Relaxed point defects in K3BiTe3 (P213)

Each is one defect in a periodic cell, named by the atoms that it adds and removes. Nearby atoms may have rearranged, and its site needn't be the most stable one. Unless it was free, the lattice is the bulk crystal's, which may come from another functional.

One interstitial H atom (Bi8HK24Te24, charge +1), loosely relaxed in r2SCAN+rVV10:
57
Lattice="10.2748 10.2748 0 10.2748 0 -10.2748 0 10.2748 -10.2748" pbc="T T T"
K 11.044 11.046 -19.799
K 17.256 18.714 -18.662
Te 16.662 15.391 -17.718
K 13.525 13.58 -17.217
Te 10.251 12.602 -16.651
K 19.789 16.25 -16.159
Bi 10.629 9.851 -15.833
Te 12.979 16.687 -15.421
Te 7.886 9.029 -15.342
Bi 15.775 15.9 -14.999
K 14.613 9.524 -14.659
K 14.669 19.858 -14.684
Te 15.35 13.15 -14.141
K 11.985 13.69 -13.625
K 8.425 12.142 -13.504
K 18.601 12.118 -13.508
Te 11.51 10.294 -13.105
Te 9.024 15.494 -12.658
Te 9.061 5.152 -12.631
K 12.142 7.03 -12.105
K 12.118 17.359 -12.126
K 8.531 8.536 -11.998
Te 5.14 8.044 -11.511
Te 15.444 7.96 -11.518
K 5.904 14.718 -11.007
K 16.144 14.741 -11.018
Bi 15.042 10.707 -10.671
Bi 4.853 10.785 -10.603
Te 12.622 3.923 -10.221
Te 17.772 11.574 -10.205
Te 12.561 14.225 -10.248
Te 7.622 11.595 -10.121
Bi 9.855 4.733 -9.864
Bi 9.815 15.091 -9.909
K 11.15 10.96 -9.691
Te 10.29 7.496 -9.009
Te 10.281 17.835 -9.047
K 3.365 6.929 -8.513
K 13.674 6.899 -8.511
K 6.983 8.391 -8.427
Te 3.918 10.29 -7.906
Te 14.162 10.27 -7.929
H 9.534 12.569 -7.811
Te 6.344 5.109 -7.51
K 13.626 13.575 -7.007
K 6.888 1.749 -6.846
K 6.792 12.012 -6.792
Te 10.314 12.524 -6.293
K 9.473 5.72 -5.926
Bi 10.615 9.54 -5.68
Te 2.766 6.353 -5.142
Te 7.879 8.907 -5.111
Bi 5.545 5.579 -4.751
Te 5.147 2.829 -3.877
K 1.844 3.497 -3.266
Te 11.454 10.378 -3.056
K 8.521 8.576 -1.725

One interstitial H atom (Bi8HK24Te24, charge -1), loosely relaxed in r2SCAN+rVV10:
57
Lattice="10.2748 10.2748 0 10.2748 0 -10.2748 0 10.2748 -10.2748" pbc="T T T"
K 11.083 10.972 -19.761
K 17.303 18.814 -18.728
Te 16.66 15.432 -17.801
K 13.569 13.548 -17.293
Te 10.276 12.722 -16.616
K 19.804 16.172 -16.149
Bi 10.617 9.915 -15.947
Te 7.899 9.021 -15.397
Te 13.093 16.611 -15.384
Bi 15.857 15.785 -15.024
K 14.706 9.469 -14.655
K 14.718 19.74 -14.619
Te 15.392 13.031 -14.231
K 8.433 12.124 -13.565
K 12.028 13.636 -13.648
K 18.702 12.108 -13.521
Te 11.498 10.232 -13.22
Te 9.026 5.134 -12.7
Te 9.018 15.446 -12.618
K 12.132 17.23 -12.108
K 12.14 7.001 -12.047
K 8.539 8.481 -12.026
Te 5.162 7.872 -11.471
Te 15.479 7.938 -11.465
K 16.138 14.533 -11.047
K 5.83 14.671 -11.033
H 12.868 10.027 -10.888
Bi 4.729 10.635 -10.663
Bi 14.614 10.578 -10.592
Te 12.594 3.834 -10.286
Te 7.476 11.517 -10.267
Te 12.598 14.112 -10.258
Te 18.102 11.782 -10.192
Bi 9.731 4.445 -9.952
Bi 9.835 14.957 -9.867
K 10.928 10.911 -9.42
Te 10.243 7.363 -9.077
Te 10.301 17.699 -9.029
K 3.388 6.849 -8.479
K 13.599 6.896 -8.503
K 7.035 8.402 -8.405
Te 3.941 10.221 -7.899
Te 14.189 10.232 -7.75
Te 6.357 5.124 -7.463
K 13.562 13.533 -6.962
K 6.94 1.771 -6.913
K 6.908 12.034 -6.895
Te 10.26 12.637 -6.357
K 9.545 5.903 -5.935
Bi 10.708 9.865 -5.568
Te 2.794 6.345 -5.091
Te 7.958 9.015 -5.091
Bi 5.552 5.518 -4.706
Te 5.124 2.758 -3.896
K 1.744 3.372 -3.364
Te 11.583 10.259 -2.825
K 8.566 8.632 -1.694

One interstitial H atom (Bi8HK24Te24, atomic moments summing to 0.7 μB), loosely relaxed in r2SCAN+rVV10:
57
Lattice="10.2748 10.2748 0 10.2748 0 -10.2748 0 10.2748 -10.2748" pbc="T T T"
K 11.051 10.995 -19.835
K 17.28 18.712 -18.676
Te 16.675 15.384 -17.79
K 13.56 13.573 -17.271
Te 10.297 12.564 -16.657
K 19.803 16.229 -16.13
Bi 10.682 9.83 -15.763
Te 12.986 16.739 -15.459
Te 7.917 9.021 -15.349
Bi 15.807 15.874 -15.067
K 14.646 9.565 -14.619
K 14.677 19.886 -14.646
Te 15.375 13.132 -14.194
K 12.01 13.697 -13.656
K 18.666 12.093 -13.607
K 8.415 12.138 -13.532
Te 11.494 10.319 -13.018
Te 9.028 15.463 -12.68
Te 9.054 5.138 -12.603
K 12.108 17.331 -12.16
K 12.132 7.015 -12.101
K 8.519 8.514 -11.987
Te 15.426 7.942 -11.501
Te 5.135 7.96 -11.521
K 5.897 14.686 -11.054
K 16.144 14.695 -11.068
Bi 15.025 10.695 -10.656
Bi 4.768 10.708 -10.643
Te 12.636 3.891 -10.285
Te 17.776 11.557 -10.261
Te 12.58 14.188 -10.28
Te 7.521 11.546 -10.219
Bi 9.868 4.686 -9.86
Bi 9.832 15.049 -9.923
K 11.02 10.969 -9.393
Te 10.283 17.792 -9.066
Te 10.291 7.438 -8.991
K 3.357 6.895 -8.531
K 13.686 6.885 -8.544
K 6.986 8.38 -8.426
Te 3.914 10.257 -7.908
Te 14.19 10.255 -7.914
Te 6.315 5.089 -7.551
H 9.529 13.849 -7.369
K 13.554 13.574 -6.989
K 6.904 1.749 -6.883
K 6.886 11.995 -6.861
Te 10.255 12.685 -6.339
K 9.434 5.67 -5.928
Bi 10.703 9.085 -5.457
Te 2.794 6.423 -5.138
Te 7.821 8.864 -5.115
Bi 5.571 5.615 -4.785
Te 5.137 2.855 -3.914
K 1.777 3.463 -3.377
Te 11.463 10.33 -2.951
K 8.506 8.545 -1.763
